Relaxed crystal structures

PdGa2O3 (R-3m), relaxed in r2SCAN:
{"group": "R-3m", "cell": {"a": 3.027, "c": 55.082}, "sites": [["Pd", "6c", 0, 0, 0.1478], ["Ga", "6c", 0, 0, 0.2972], ["Ga", "6c", 0, 0, 0.4245], ["O", "6c", 0, 0, 0.1058], ["O", "6c", 0, 0, 0.2638], ["O", "6c", 0, 0, 0.3579]]}

PdGa2O3 (P21/m), relaxed in r2SCAN:
{"group": "P2_1/m", "cell": {"a": 47.679, "b": 3.005, "c": 5.758, "beta": 88.59}, "sites": [["Pd", "2e", 0.407, 0.25, 0.4039], ["Pd", "2e", 0.4075, 0.25, 0.905], ["Pd", "2e", 0.4447, 0.75, 0.1345], ["Pd", "2e", 0.4446, 0.75, 0.6367], ["Pd", "2e", 0.4811, 0.25, 0.3786], ["Pd", "2e", 0.4817, 0.25, 0.8757], ["Ga", "2e", 0.0857, 0.25, 0.607], ["Ga", "2e", 0.1034, 0.75, 0.0898], ["Ga", "2e", 0.0406, 0.25, 0.1182], ["Ga", "2e", 0.023, 0.75, 0.6354], ["Ga", "2e", 0.2121, 0.75, 0.3322], ["Ga", "2e", 0.2297, 0.25, 0.815], ["Ga", "2e", 0.1669, 0.75, 0.8434], ["Ga", "2e", 0.1493, 0.25, 0.3606], ["Ga", "2e", 0.3385, 0.25, 0.0554], ["Ga", "2e", 0.356, 0.75, 0.5543], ["Ga", "2e", 0.2932, 0.25, 0.5682], ["Ga", "2e", 0.2756, 0.75, 0.0859], ["O", "2e", 0.1047, 0.25, 0.8793], ["O", "2e", 0.107, 0.25, 0.3313], ["O", "2e", 0.0626, 0.75, 0.121], ["O", "2e", 0.0216, 0.25, 0.8459], ["O", "2e", 0.0193, 0.25, 0.3939], ["O", "2e", 0.0637, 0.75, 0.6042], ["O", "2e", 0.231, 0.75, 0.6045], ["O", "2e", 0.2333, 0.75, 0.0563], ["O", "2e", 0.1889, 0.25, 0.8461], ["O", "2e", 0.148, 0.75, 0.571], ["O", "2e", 0.1456, 0.75, 0.1191], ["O", "2e", 0.1901, 0.25, 0.3294], ["O", "2e", 0.3575, 0.25, 0.3318], ["O", "2e", 0.3593, 0.25, 0.778], ["O", "2e", 0.3152, 0.75, 0.57], ["O", "2e", 0.2742, 0.25, 0.2961], ["O", "2e", 0.272, 0.25, 0.8445], ["O", "2e", 0.3165, 0.75, 0.0573]]}

PdGa2O3 (P2/m), relaxed in r2SCAN:
{"group": "P2/m", "cell": {"a": 46.755, "b": 3.022, "c": 5.802, "beta": 89.79}, "sites": [["Pd", "2n", 0.3912, 0.5, 0.002], ["Pd", "2m", 0.4267, 0, 0.258], ["Pd", "2m", 0.4262, 0, 0.7452], ["Pd", "2n", 0.4629, 0.5, 0.0005], ["Pd", "2n", 0.4635, 0.5, 0.5023], ["Pd", "2m", 0.5, 0, 0.247], ["Ga", "2m", 0.0231, 0, 0.7484], ["Ga", "2n", 0.0406, 0.5, 0.2337], ["Ga", "2n", 0.1509, 0.5, 0.4934], ["Ga", "2m", 0.1684, 0, 0.9786], ["Ga", "2n", 0.1047, 0.5, -0.0034], ["Ga", "2m", 0.0872, 0, 0.5112], ["Ga", "2m", 0.2786, 0, 0.2374], ["Ga", "2n", 0.2963, 0.5, 0.7212], ["Ga", "2m", 0.2326, 0, 0.7418], ["Ga", "2n", 0.215, 0.5, 0.2563], ["Ga", "2n", 0.3631, 0.5, 0.4933], ["Ga", "2m", 0.343, 0, 0.0002], ["O", "2m", 0.042, 0, 0.0248], ["O", "2m", 0.0443, 0, 0.4752], ["O", "2n", 0.0008, 0.5, 0.7418], ["O", "2n", 0.1698, 0.5, 0.7697], ["O", "2n", 0.1721, 0.5, 0.2204], ["O", "2m", 0.1286, 0, 0.4868], ["O", "2n", 0.0858, 0.5, 0.7203], ["O", "2n", 0.0835, 0.5, 0.2698], ["O", "2m", 0.1269, 0, 0.0032], ["O", "2m", 0.2973, 0, 0.5142], ["O", "2m", 0.3004, 0, 0.9672], ["O", "2n", 0.2563, 0.5, 0.2306], ["O", "2m", 0.2136, 0, 0.4655], ["O", "2m", 0.2112, 0, 0.0146], ["O", "2n", 0.2549, 0.5, 0.7494], ["O", "2n", 0.3426, 0.5, 0.216], ["O", "2n", 0.3389, 0.5, 0.757], ["O", "2m", 0.3846, 0, 0.5037]]}

PdGa2O3 (P3), relaxed in r2SCAN:
{"group": "P3", "cell": {"a": 4.975, "c": 36.1}, "sites": [["Pd", "3d", 0.3253, -0.0094, 0.4088], ["Pd", "3d", 0.6639, 0.0012, 0.4698], ["Pd", "1a", 0, 0, 0.5291], ["Pd", "1b", "1/3", "2/3", 0.5311], ["Pd", "1c", "2/3", "1/3", 0.5296], ["Pd", "3d", 0.6805, 0.0152, 0.5913], ["Ga", "1a", 0, 0, 0.054], ["Ga", "1a", 0, 0, 0.1325], ["Ga", "1a", 0, 0, 0.24], ["Ga", "1a", 0, 0, 0.3163], ["Ga", "1a", 0, 0, 0.946], ["Ga", "1a", 0, 0, 0.8676], ["Ga", "1a", 0, 0, 0.76], ["Ga", "1a", 0, 0, 0.6838], ["Ga", "1c", "2/3", "1/3", 0.9918], ["Ga", "1c", "2/3", "1/3", 0.0703], ["Ga", "1c", "2/3", "1/3", 0.1781], ["Ga", "1c", "2/3", "1/3", 0.2567], ["Ga", "1c", "2/3", "1/3", 0.3559], ["Ga", "1c", "2/3", "1/3", 0.8838], ["Ga", "1c", "2/3", "1/3", 0.8052], ["Ga", "1c", "2/3", "1/3", 0.693], ["Ga", "1b", "1/3", "2/3", 0.0082], ["Ga", "1b", "1/3", "2/3", 0.1162], ["Ga", "1b", "1/3", "2/3", 0.1948], ["Ga", "1b", "1/3", "2/3", 0.3071], ["Ga", "1b", "1/3", "2/3", 0.9297], ["Ga", "1b", "1/3", "2/3", 0.8219], ["Ga", "1b", "1/3", "2/3", 0.7433], ["Ga", "1b", "1/3", "2/3", 0.6437], ["O", "3d", 0.363, 0.3334, 0.0311], ["O", "3d", 0.3038, 0.0001, 0.0933], ["O", "3d", 0.0299, 0.6669, 0.1554], ["O", "3d", 0.9695, 0.3323, 0.2174], ["O", "3d", 0.6895, -0.0037, 0.2798], ["O", "3d", 0.6543, 0.6808, 0.3417], ["O", "3d", 0.6371, 0.6667, 0.969], ["O", "3d", 0.6963, 0, 0.9068], ["O", "3d", 0.9701, 0.3332, 0.8447], ["O", "3d", 0.0305, 0.6677, 0.7826], ["O", "3d", 0.3105, 0.004, 0.7203], ["O", "3d", 0.3456, 0.3199, 0.6584]]}

PdGa2O3 (Cm), relaxed in r2SCAN:
{"group": "Cm", "cell": {"a": 93.798, "b": 3.02, "c": 5.773, "beta": 88.2}, "sites": [["Pd", "2a", 0.1973, 0, 0.151], ["Pd", "2a", 0.1968, 0, 0.657], ["Pd", "2a", 0.2163, 0.5, 0.8915], ["Pd", "2a", 0.2162, 0.5, 0.3942], ["Pd", "2a", 0.2349, 0, 0.1347], ["Pd", "2a", 0.2349, 0, 0.6313], ["Pd", "2a", 0.2534, 0.5, 0.8729], ["Pd", "2a", 0.2536, 0.5, 0.3745], ["Pd", "2a", 0.2718, 0, 0.1142], ["Pd", "2a", 0.2723, 0, 0.6144], ["Pd", "2a", 0.291, 0.5, 0.8586], ["Pd", "2a", 0.291, 0.5, 0.3499], ["Ga", "2a", 0.0099, 0, 0.7384], ["Ga", "2a", 0.0187, 0.5, 0.2198], ["Ga", "2a", 0.0738, 0.5, 0.4559], ["Ga", "2a", 0.0827, 0, 0.937], ["Ga", "2a", 0.0509, 0.5, 0.9695], ["Ga", "2a", 0.042, 0, 0.4881], ["Ga", "2a", 0.1377, 0, 0.1728], ["Ga", "2a", 0.1468, 0.5, 0.6511], ["Ga", "2a", 0.1149, 0, 0.6874], ["Ga", "2a", 0.1059, 0.5, 0.2059], ["Ga", "2a", 0.1813, 0.5, 0.4108], ["Ga", "2a", 0.1698, 0, 0.9238], ["Ga", "2a", -0.0131, 0, 0.2521], ["Ga", "2a", -0.0219, 0.5, 0.7705], ["Ga", "2a", -0.077, 0.5, 0.5346], ["Ga", "2a", -0.0858, 0, 0.0527], ["Ga", "2a", -0.0541, 0.5, 0.0211], ["Ga", "2a", -0.0452, 0, 0.5025], ["Ga", "2a", -0.1411, 0, 0.8173], ["Ga", "2a", -0.1496, 0.5, 0.332], ["Ga", "2a", -0.1179, 0, 0.3041], ["Ga", "2a", -0.1092, 0.5, 0.7857], ["Ga", "2a", -0.1807, 0.5, 0.5907], ["Ga", "2a", -0.1736, 0, 0.0735], ["O", "2a", 0.0194, 0, 0.0102], ["O", "2a", 0.0206, 0, 0.4611], ["O", "2a", -0.0012, 0.5, 0.7368], ["O", "2a", 0.0834, 0.5, 0.7275], ["O", "2a", 0.0846, 0.5, 0.1787], ["O", "2a", 0.0627, 0, 0.4542], ["O", "2a", 0.0414, 0.5, 0.6977], ["O", "2a", 0.0402, 0.5, 0.2468], ["O", "2a", 0.062, 0, 0.9711], ["O", "2a", 0.1472, 0, 0.4446], ["O", "2a", 0.1487, 0, 0.8983], ["O", "2a", 0.1266, 0.5, 0.1709], ["O", "2a", 0.1054, 0, 0.4157], ["O", "2a", 0.1041, 0, 0.9642], ["O", "2a", 0.1261, 0.5, 0.6897], ["O", "2a", 0.17, 0.5, 0.1374], ["O", "2a", 0.1681, 0.5, 0.6813], ["O", "2a", -0.0226, 0, 0.9802], ["O", "2a", -0.0238, 0, 0.5294], ["O", "2a", -0.0019, 0.5, 0.2536], ["O", "2a", -0.0865, 0.5, 0.2627], ["O", "2a", -0.0877, 0.5, 0.8122], ["O", "2a", -0.0659, 0, 0.5361], ["O", "2a", -0.0445, 0.5, 0.2928], ["O", "2a", -0.0433, 0.5, 0.7436], ["O", "2a", -0.0652, 0, 0.0195], ["O", "2a", -0.1506, 0, 0.5448], ["O", "2a", -0.1516, 0, 0.0963], ["O", "2a", -0.1299, 0.5, 0.8183], ["O", "2a", -0.1084, 0, 0.5761], ["O", "2a", -0.1073, 0, 0.0262], ["O", "2a", -0.129, 0.5, 0.3028], ["O", "2a", -0.1718, 0.5, 0.8639], ["O", "2a", -0.1711, 0.5, 0.3087], ["O", "2a", -0.192, 0, 0.5918], ["O", "2a", -0.1943, 0, 0.0983]]}

PdGa2O3 (Pm), relaxed in r2SCAN:
{"group": "Pm", "cell": {"a": 51.349, "b": 3.014, "c": 5.776, "beta": 89.77}, "sites": [["Pd", "1b", 0.357, 0.5, 0.856], ["Pd", "1a", 0.395, 0, 0.0588], ["Pd", "1a", 0.3909, 0, 0.5681], ["Pd", "1b", 0.428, 0.5, 0.3184], ["Pd", "1b", 0.429, 0.5, 0.8052], ["Pd", "1a", 0.4624, 0, 0.0627], ["Pd", "1a", 0.463, 0, 0.5571], ["Pd", "1b", 0.4967, 0.5, 0.3161], ["Pd", "1b", 0.4965, 0.5, 0.8016], ["Pd", "1a", 0.5278, 0, 0.0579], ["Pd", "1a", 0.5337, 0, 0.5573], ["Pd", "1b", 0.5655, 0.5, 0.3024], ["Pd", "1b", 0.5654, 0.5, 0.8103], ["Ga", "1a", 0.0272, 0, 0.7915], ["Ga", "1b", 0.0434, 0.5, 0.3054], ["Ga", "1a", 0.1603, 0, 0.5525], ["Ga", "1b", 0.144, -0.5, 1.0374], ["Ga", "1a", 0.0859, 0, 1.0238], ["Ga", "1b", 0.1022, -0.5, 0.5367], ["Ga", "1a", 0.26, 0, 0.2835], ["Ga", "1b", 0.2784, 0.5, 0.8084], ["Ga", "1a", 0.2197, 0, 0.7806], ["Ga", "1b", 0.2024, 0.5, 0.2672], ["Ga", "1a", 0.3188, 0, 0.533], ["Ga", "1b", 0.3669, 0.5, 0.2933], ["Ga", "1a", -0.0147, 0, 0.2911], ["Ga", "1b", -0.0309, 0.5, 0.7782], ["Ga", "1a", -0.1478, 0, 0.5324], ["Ga", "1b", -0.1316, -0.5, 0.0453], ["Ga", "1a", -0.0735, 0, 0.0594], ["Ga", "1b", -0.0896, -0.5, 0.5457], ["Ga", "1a", -0.2484, 0, 0.7995], ["Ga", "1b", -0.2646, 0.5, 0.2865], ["Ga", "1a", -0.2065, 0, 0.2998], ["Ga", "1b", -0.1904, 0.5, 0.8135], ["Ga", "1b", -0.3233, -0.5, 0.0537], ["Ga", "1a", -0.3071, 0, 0.5685], ["Ga", "1a", -0.3815, 0, 0.0556], ["Ga", "1b", -0.3653, -0.5, 0.554], ["O", "1a", 0.0469, 0, 0.0627], ["O", "1a", 0.0448, 0, 0.5149], ["O", "1b", 0.007, 0.5, 0.7998], ["O", "1b", 0.1616, 0.5, 0.761], ["O", "1b", 0.1638, 0.5, 0.308], ["O", "1a", 0.1227, 0, 0.5289], ["O", "1b", 0.0849, 0.5, 0.8143], ["O", "1b", 0.0827, 0.5, 0.2658], ["O", "1a", 0.1238, 0, 1.0458], ["O", "1a", 0.2812, 0, 0.5428], ["O", "1a", 0.2783, 0, 1.0113], ["O", "1b", 0.2401, 0.5, 0.2916], ["O", "1a", 0.1996, 0, 0.5118], ["O", "1a", 0.202, 0, 1.0568], ["O", "1b", 0.2404, 0.5, 0.773], ["O", "1b", 0.331, 0.5, 0.3433], ["O", "1b", 0.316, 0.5, 0.7528], ["O", "1a", -0.0342, 0, 1.0199], ["O", "1a", -0.032, 0, 0.5687], ["O", "1b", 0.0057, 0.5, 0.2833], ["O", "1b", -0.1488, 0.5, 0.3229], ["O", "1b", -0.151, 0.5, 0.7741], ["O", "1a", -0.1099, 0, 0.5539], ["O", "1b", -0.072, 0.5, 0.269], ["O", "1b", -0.0699, 0.5, 0.8169], ["O", "1a", -0.1111, 0, 0.0375], ["O", "1a", -0.2679, 0, 0.528], ["O", "1a", -0.2657, 0, 0.0772], ["O", "1b", -0.228, 0.5, 0.7917], ["O", "1a", -0.1868, 0, 0.5711], ["O", "1a", -0.1889, 0, 0.0231], ["O", "1b", -0.2267, 0.5, 0.308], ["O", "1b", -0.3054, 0.5, 0.778], ["O", "1b", -0.3037, 0.5, 0.3255], ["O", "1a", -0.3447, 0, 0.5498], ["O", "1a", -0.3436, 0, 0.0588], ["O", "1b", -0.3836, 0.5, 0.8291], ["O", "1b", -0.3842, 0.5, 0.2829], ["O", "1a", -0.4208, 0, 1.0544]]}

PdGa2O3 (R3m), relaxed in r2SCAN:
{"group": "R3m", "cell": {"a": 3.056, "c": 26.784}, "sites": [["Pd", "3a", 0, 0, 0], ["Ga", "3a", 0, 0, 0.7786], ["Ga", "3a", 0, 0, 0.5578], ["O", "3a", 0, 0, 0.0809], ["O", "3a", 0, 0, 0.488], ["O", "3a", 0, 0, 0.915]]}

PdGa2O3 (C2/m), relaxed in r2SCAN:
{"group": "C2/m", "cell": {"a": 14.668, "b": 3.011, "c": 37.052, "beta": 92.4}, "sites": [["Pd", "4i", 0.8306, 0, 0.4055], ["Pd", "4i", 0.4924, 0, 0.411], ["Pd", "4i", 0.1646, 0, 0.4177], ["Pd", "4i", 0.7265, 0, 0.472], ["Pd", "4i", 0.3862, 0, 0.4684], ["Pd", "4i", 0.0533, 0, 0.4722], ["Ga", "4i", 0.1268, 0, 0.1133], ["Ga", "4i", 0.1188, 0, 0.0141], ["Ga", "4i", 0.7806, 0, 0.0634], ["Ga", "4i", 0.465, 0, 0.064], ["Ga", "4i", 0.3728, 0, 0.2402], ["Ga", "4i", 0.3645, 0, 0.1414], ["Ga", "4i", 0.0265, 0, 0.1908], ["Ga", "4i", 0.7107, 0, 0.1914], ["Ga", "4i", 0.6227, 0, 0.3652], ["Ga", "4i", 0.6096, 0, 0.2693], ["Ga", "4i", 0.2761, 0, 0.3169], ["Ga", "4i", 0.9519, 0, 0.3196], ["O", "4i", 0.012, 0, 0.0919], ["O", "4i", 0.2335, 0, 0.0355], ["O", "4i", 0.3491, 0, 0.0912], ["O", "4i", 0.8965, 0, 0.0361], ["O", "4i", 0.6838, 0, 0.0973], ["O", "4i", 0.5617, 0, 0.0301], ["O", "4i", 0.2585, 0, 0.2187], ["O", "4i", 0.4792, 0, 0.163], ["O", "4i", 0.5946, 0, 0.2189], ["O", "4i", 0.1419, 0, 0.1636], ["O", "4i", 0.9302, 0, 0.2248], ["O", "4i", 0.8073, 0, 0.1573], ["O", "4i", 0.5015, 0, 0.3484], ["O", "4i", 0.7273, 0, 0.2879], ["O", "4i", 0.8368, 0, 0.3456], ["O", "4i", 0.3907, 0, 0.2905], ["O", "4i", 0.1724, 0, 0.3462], ["O", "4i", 0.052, 0, 0.2862]]}

PdGa2O3 (P21), relaxed in r2SCAN:
{"group": "P2_1", "cell": {"a": 5.758, "b": 3.016, "c": 47.361, "beta": 90.94}, "sites": [["Pd", "2a", 0.1021, 0, 0.4069], ["Pd", "2a", 0.123, 0.9672, 0.4811], ["Pd", "2a", 0.1325, 0.9712, 0.5555], ["Pd", "2a", 0.3697, 0.4663, 0.4445], ["Pd", "2a", 0.375, 0.4653, 0.5185], ["Pd", "2a", 0.3968, 0.4825, 0.5929], ["Ga", "2a", 0.0784, 0.732, 0.6423], ["Ga", "2a", 0.0877, 0.2305, 0.7054], ["Ga", "2a", 0.1127, 0.2287, 0.9139], ["Ga", "2a", 0.1293, 0.7287, 0.15], ["Ga", "2a", 0.1371, 0.7287, 0.9769], ["Ga", "2a", 0.1537, 0.2288, 0.213], ["Ga", "2a", 0.33, 0.2287, 0.7693], ["Ga", "2a", 0.3544, 0.7287, 0.8323], ["Ga", "2a", 0.3791, 0.7287, 0.0408], ["Ga", "2a", 0.3953, 0.2286, 0.2768], ["Ga", "2a", 0.4036, 0.2287, 0.1038], ["Ga", "2a", 0.4211, 0.7263, 0.3399], ["O", "2a", 0.0805, 0.7287, 0.8514], ["O", "2a", 0.0903, 0.7305, 0.6834], ["O", "2a", 0.1048, 0.7287, 0.0194], ["O", "2a", 0.1084, 0.7287, 0.936], ["O", "2a", 0.1202, 0.7287, 0.768], ["O", "2a", 0.1457, 0.7261, 0.3593], ["O", "2a", 0.158, 0.7288, 0.1909], ["O", "2a", 0.1617, 0.7287, 0.1075], ["O", "2a", 0.1856, 0.7287, 0.2754], ["O", "2a", 0.3032, 0.2285, 0.6392], ["O", "2a", 0.347, 0.2287, 0.9782], ["O", "2a", 0.3586, 0.2287, 0.8103], ["O", "2a", 0.3626, 0.2289, 0.7268], ["O", "2a", 0.3712, 0.2287, 0.1463], ["O", "2a", 0.3749, 0.2287, 0.0628], ["O", "2a", 0.3866, 0.2287, 0.8949], ["O", "2a", 0.4217, 0.2266, 0.3179], ["O", "2a", 0.4283, 0.2288, 0.2344]]}

PdGa2O3 (P-1), relaxed in r2SCAN:
{"group": "P-1", "cell": {"a": 3.01, "b": 5.746, "c": 32.023, "alpha": 86.02, "beta": 87.2, "gamma": 89.9}, "sites": [["Pd", "2i", 0.1813, 0.1014, 0.0831], ["Pd", "2i", 0.1961, 0.5977, 0.0825], ["Pd", "2i", 0.2629, 0.1355, 0.9731], ["Pd", "2i", 0.2677, 0.6344, 0.973], ["Ga", "2i", 0.075, 0.7417, 0.8429], ["Ga", "2i", 0.1344, 0.2733, 0.7227], ["Ga", "2i", 0.1836, 0.0764, 0.6279], ["Ga", "2i", 0.2185, 0.6024, 0.5605], ["Ga", "2i", 0.2676, 0.8715, 0.4659], ["Ga", "2i", 0.3299, 0.4178, 0.3457], ["Ga", "2i", 0.3772, 0.2225, 0.2509], ["Ga", "2i", 0.4163, 0.7463, 0.1835], ["O", "2i", 0.101, 0.2697, 0.7837], ["O", "2i", 0.1059, 0.7596, 0.7819], ["O", "2i", 0.1676, 0.3372, 0.6593], ["O", "2i", 0.1682, 0.7907, 0.6569], ["O", "2i", 0.2333, 0.339, 0.5315], ["O", "2i", 0.235, 0.8879, 0.5291], ["O", "2i", 0.2985, 0.4096, 0.4067], ["O", "2i", 0.2994, 0.9102, 0.4049], ["O", "2i", 0.3626, 0.4827, 0.2826], ["O", "2i", 0.3639, 0.9357, 0.2795], ["O", "2i", 0.4298, 0.485, 0.1526], ["O", "2i", 0.4315, 0.0351, 0.1544]]}
